Relaxed surfaces of La22ThSrOTe47 (P1)

Miller indices refer to the conventional cell with roughly a = 16.6 Å, b = 16.6 Å, c = 9.2 Å, alpha = 90.6°, beta = 90.6°, gamma = 67.3°. A slab's termination, or an adsorbate's site, needn't be the most stable one. Unless it was free, the lattice is the bulk crystal's, which may come from another functional.

A (001) slab with H added as an adsorbate (1 H, 22 La, 1 O, 1 Sr, 47 Te and 1 Th atoms), relaxed in r2SCAN with the first 48 atoms held:
73
Lattice="6.3192 15.3541 0 -16.6153 0 0 0 0 22.7974" pbc="T T F"
Te -9.711 1.823 6.749
Te 1.771 9.514 6.747
Te -3.218 0.589 6.809
Te 0.563 3.102 6.842
Te -5.874 4.364 6.775
Te -12.216 5.692 6.755
Te -2.065 6.919 6.773
Te -8.391 8.266 6.765
Te -4.592 10.823 6.761
Te -10.991 12.091 6.783
Te -0.739 13.387 6.753
Te -7.246 14.64 6.8
La -12.95 2.398 7.705
La -9.138 4.951 7.72
La 1.313 6.422 7.738
La -5.326 7.497 7.741
La -1.52 10.057 7.72
La 2.324 12.612 7.75
La -3.83 14.049 7.71
La -6.32 1.232 7.768
La -2.554 3.798 7.778
La -11.476 8.97 7.753
La -7.707 11.49 7.752
La 6.17 15.212 7.782
Te -8.195 0.059 10.205
Te -11.719 0.456 10.178
Te -7.901 2.992 10.226
Te -11.161 3.615 10.192
Te -13.986 4.466 10.188
Te -0.551 5.231 10.181
Te -4.064 5.527 10.25
Te -7.348 6.182 10.216
Te -10.174 7.022 10.214
Te -13.289 7.798 10.188
Te -0.216 8.206 10.221
Te -3.553 8.746 10.206
Te -6.402 9.575 10.245
Te 3.624 10.725 10.241
Te 0.271 11.284 10.206
Te -2.53 12.133 10.215
Te -5.703 12.86 10.153
Te 4.127 13.852 10.201
Te -4.359 2.603 10.257
Te -9.487 10.361 10.278
Te 1.323 14.661 10.279
Te -15.072 1.061 10.404
Te -1.197 1.85 10.422
Te -9.249 13.278 10.354
La -9.755 1.812 12.74
Th 0.597 3.407 12.657
La -5.955 4.286 12.734
La -12.155 5.767 12.711
La -2.112 6.99 12.731
La -4.537 10.812 12.728
La -7.036 14.492 12.705
La -8.355 8.252 12.757
La -0.682 13.478 12.764
La -11.124 12.018 12.908
Sr 1.743 9.525 12.959
La -2.202 0.216 13.168
H -0.199 1.518 13.433
O 5.561 14.093 13.47
Te -6.73 1.28 13.748
Te -13.061 2.419 13.673
Te -2.415 3.884 13.717
Te -9.098 4.985 13.672
Te 1.249 6.261 13.746
Te -5.272 7.512 13.689
Te -1.568 10.147 13.732
Te -7.673 11.463 13.738
Te -3.978 14.012 13.681
Te -11.438 8.745 13.789
Te 2.308 12.745 13.818

A (001) slab with H added as an adsorbate (1 H, 22 La, 1 O, 1 Sr, 47 Te and 1 Th atoms), relaxed in r2SCAN with the first 48 atoms held:
73
Lattice="6.3192 15.3541 0 -16.6153 0 0 0 0 22.7974" pbc="T T F"
Te -9.711 1.823 6.749
Te 1.771 9.514 6.747
Te -3.218 0.589 6.809
Te 0.563 3.102 6.842
Te -5.874 4.364 6.775
Te -12.216 5.692 6.755
Te -2.065 6.919 6.773
Te -8.391 8.266 6.765
Te -4.592 10.823 6.761
Te -10.991 12.091 6.783
Te -0.739 13.387 6.753
Te -7.246 14.64 6.8
La -12.95 2.398 7.705
La -9.138 4.951 7.72
La 1.313 6.422 7.738
La -5.326 7.497 7.741
La -1.52 10.057 7.72
La 2.324 12.612 7.75
La -3.83 14.049 7.71
La -6.32 1.232 7.768
La -2.554 3.798 7.778
La -11.476 8.97 7.753
La -7.707 11.49 7.752
La 6.17 15.212 7.782
Te -8.195 0.059 10.205
Te -11.719 0.456 10.178
Te -7.901 2.992 10.226
Te -11.161 3.615 10.192
Te -13.986 4.466 10.188
Te -0.551 5.231 10.181
Te -4.064 5.527 10.25
Te -7.348 6.182 10.216
Te -10.174 7.022 10.214
Te -13.289 7.798 10.188
Te -0.216 8.206 10.221
Te -3.553 8.746 10.206
Te -6.402 9.575 10.245
Te 3.624 10.725 10.241
Te 0.271 11.284 10.206
Te -2.53 12.133 10.215
Te -5.703 12.86 10.153
Te 4.127 13.852 10.201
Te -4.359 2.603 10.257
Te -9.487 10.361 10.278
Te 1.323 14.661 10.279
Te -15.072 1.061 10.404
Te -1.197 1.85 10.422
Te -9.249 13.278 10.354
Th 0.68 3.453 12.524
La -12.126 5.804 12.65
La -6.982 14.482 12.642
La -9.73 1.791 12.664
La -6.003 4.328 12.666
La -2.126 6.971 12.674
La -8.361 8.301 12.71
La -4.545 10.809 12.686
La -0.75 13.386 12.703
La -3.162 0.37 12.796
La -11.255 12.099 12.773
Sr 1.713 9.49 12.879
O 5.191 14.479 13.457
Te -6.461 1.208 13.68
Te -13.1 2.387 13.655
Te -2.271 3.633 13.734
Te -9.109 4.952 13.672
Te 1.247 6.235 13.704
Te -5.27 7.494 13.681
Te -11.461 8.871 13.719
Te -1.59 10.096 13.718
Te -7.753 11.519 13.732
Te -3.93 14.016 13.687
Te 2.241 12.699 13.795
H 5.517 14.693 14.34

A (001) slab with NH2 added as an adsorbate (2 H, 22 La, 1 N, 1 O, 1 Sr, 47 Te and 1 Th atoms), relaxed in r2SCAN with the first 48 atoms held:
75
Lattice="6.3192 15.3541 0 -16.6153 0 0 0 0 22.7974" pbc="T T F"
Te -9.711 1.823 6.749
Te 1.771 9.514 6.747
Te -3.218 0.589 6.809
Te 0.563 3.102 6.842
Te -5.874 4.364 6.775
Te -12.216 5.692 6.755
Te -2.065 6.919 6.773
Te -8.391 8.266 6.765
Te -4.592 10.823 6.761
Te -10.991 12.091 6.783
Te -0.739 13.387 6.753
Te -7.246 14.64 6.8
La -12.95 2.398 7.705
La -9.138 4.951 7.72
La 1.313 6.422 7.738
La -5.326 7.497 7.741
La -1.52 10.057 7.72
La 2.324 12.612 7.75
La -3.83 14.049 7.71
La -6.32 1.232 7.768
La -2.554 3.798 7.778
La -11.476 8.97 7.753
La -7.707 11.49 7.752
La 6.17 15.212 7.782
Te -8.195 0.059 10.205
Te -11.719 0.456 10.178
Te -7.901 2.992 10.226
Te -11.161 3.615 10.192
Te -13.986 4.466 10.188
Te -0.551 5.231 10.181
Te -4.064 5.527 10.25
Te -7.348 6.182 10.216
Te -10.174 7.022 10.214
Te -13.289 7.798 10.188
Te -0.216 8.206 10.221
Te -3.553 8.746 10.206
Te -6.402 9.575 10.245
Te 3.624 10.725 10.241
Te 0.271 11.284 10.206
Te -2.53 12.133 10.215
Te -5.703 12.86 10.153
Te 4.127 13.852 10.201
Te -4.359 2.603 10.257
Te -9.487 10.361 10.278
Te 1.323 14.661 10.279
Te -15.072 1.061 10.404
Te -1.197 1.85 10.422
Te -9.249 13.278 10.354
La -9.734 1.818 12.741
Th 0.568 3.364 12.714
La -5.926 4.293 12.742
La -12.152 5.754 12.709
La -2.134 7.012 12.722
La -4.534 10.803 12.731
La -6.975 14.47 12.693
La -8.361 8.253 12.756
La -0.683 13.467 12.763
La -11.132 12.024 12.898
Sr 1.742 9.505 12.954
La -2.31 0.195 13.168
O 5.515 14.101 13.444
Te -6.696 1.268 13.745
Te -13.025 2.391 13.668
Te -2.561 3.976 13.686
Te -9.097 4.985 13.674
Te -5.283 7.547 13.69
Te -1.563 10.152 13.738
Te -7.672 11.469 13.741
Te -3.947 14.003 13.687
Te 1.24 6.227 13.752
Te -11.447 8.742 13.785
Te 2.297 12.716 13.834
N -0.241 1.585 14.077
H -16.218 0.83 14.318
H -0.573 1.972 14.961

A (001) slab (22 La, 1 O, 1 Sr, 47 Te and 1 Th atoms), relaxed in r2SCAN with the first 48 atoms held:
72
Lattice="6.3192 15.3541 0 -16.6153 0 0 0 0 22.7974" pbc="T T F"
Te -9.711 1.823 6.749
Te 1.771 9.514 6.747
Te -3.218 0.589 6.809
Te 0.563 3.102 6.842
Te -5.874 4.364 6.775
Te -12.216 5.692 6.755
Te -2.065 6.919 6.773
Te -8.391 8.266 6.765
Te -4.592 10.823 6.761
Te -10.991 12.091 6.783
Te -0.739 13.387 6.753
Te -7.246 14.64 6.8
La -12.95 2.398 7.705
La -9.138 4.951 7.72
La 1.313 6.422 7.738
La -5.326 7.497 7.741
La -1.52 10.057 7.72
La 2.324 12.612 7.75
La -3.83 14.049 7.71
La -6.32 1.232 7.768
La -2.554 3.798 7.778
La -11.476 8.97 7.753
La -7.707 11.49 7.752
La 6.17 15.212 7.782
Te -8.195 0.059 10.205
Te -11.719 0.456 10.178
Te -7.901 2.992 10.226
Te -11.161 3.615 10.192
Te -13.986 4.466 10.188
Te -0.551 5.231 10.181
Te -4.064 5.527 10.25
Te -7.348 6.182 10.216
Te -10.174 7.022 10.214
Te -13.289 7.798 10.188
Te -0.216 8.206 10.221
Te -3.553 8.746 10.206
Te -6.402 9.575 10.245
Te 3.624 10.725 10.241
Te 0.271 11.284 10.206
Te -2.53 12.133 10.215
Te -5.703 12.86 10.153
Te 4.127 13.852 10.201
Te -4.359 2.603 10.257
Te -9.487 10.361 10.278
Te 1.323 14.661 10.279
Te -15.072 1.061 10.404
Te -1.197 1.85 10.422
Te -9.249 13.278 10.354
Th 0.675 3.46 12.549
La -9.722 1.796 12.703
La -6.011 4.314 12.688
La -12.123 5.814 12.681
La -2.128 6.973 12.698
La -8.378 8.305 12.734
La -4.548 10.798 12.707
La -0.754 13.42 12.728
La -6.982 14.477 12.671
Sr 1.739 9.488 12.902
La -11.263 12.284 12.928
La -2.92 0.221 12.969
O 5.116 14.382 13.401
Te -6.588 1.238 13.704
Te -13.099 2.395 13.661
Te -2.247 3.695 13.744
Te -9.104 4.961 13.671
Te 1.259 6.239 13.708
Te -5.274 7.484 13.684
Te -11.454 8.813 13.75
Te -1.591 10.084 13.721
Te -7.693 11.506 13.739
Te -3.941 14.012 13.689
Te 2.17 12.655 13.858
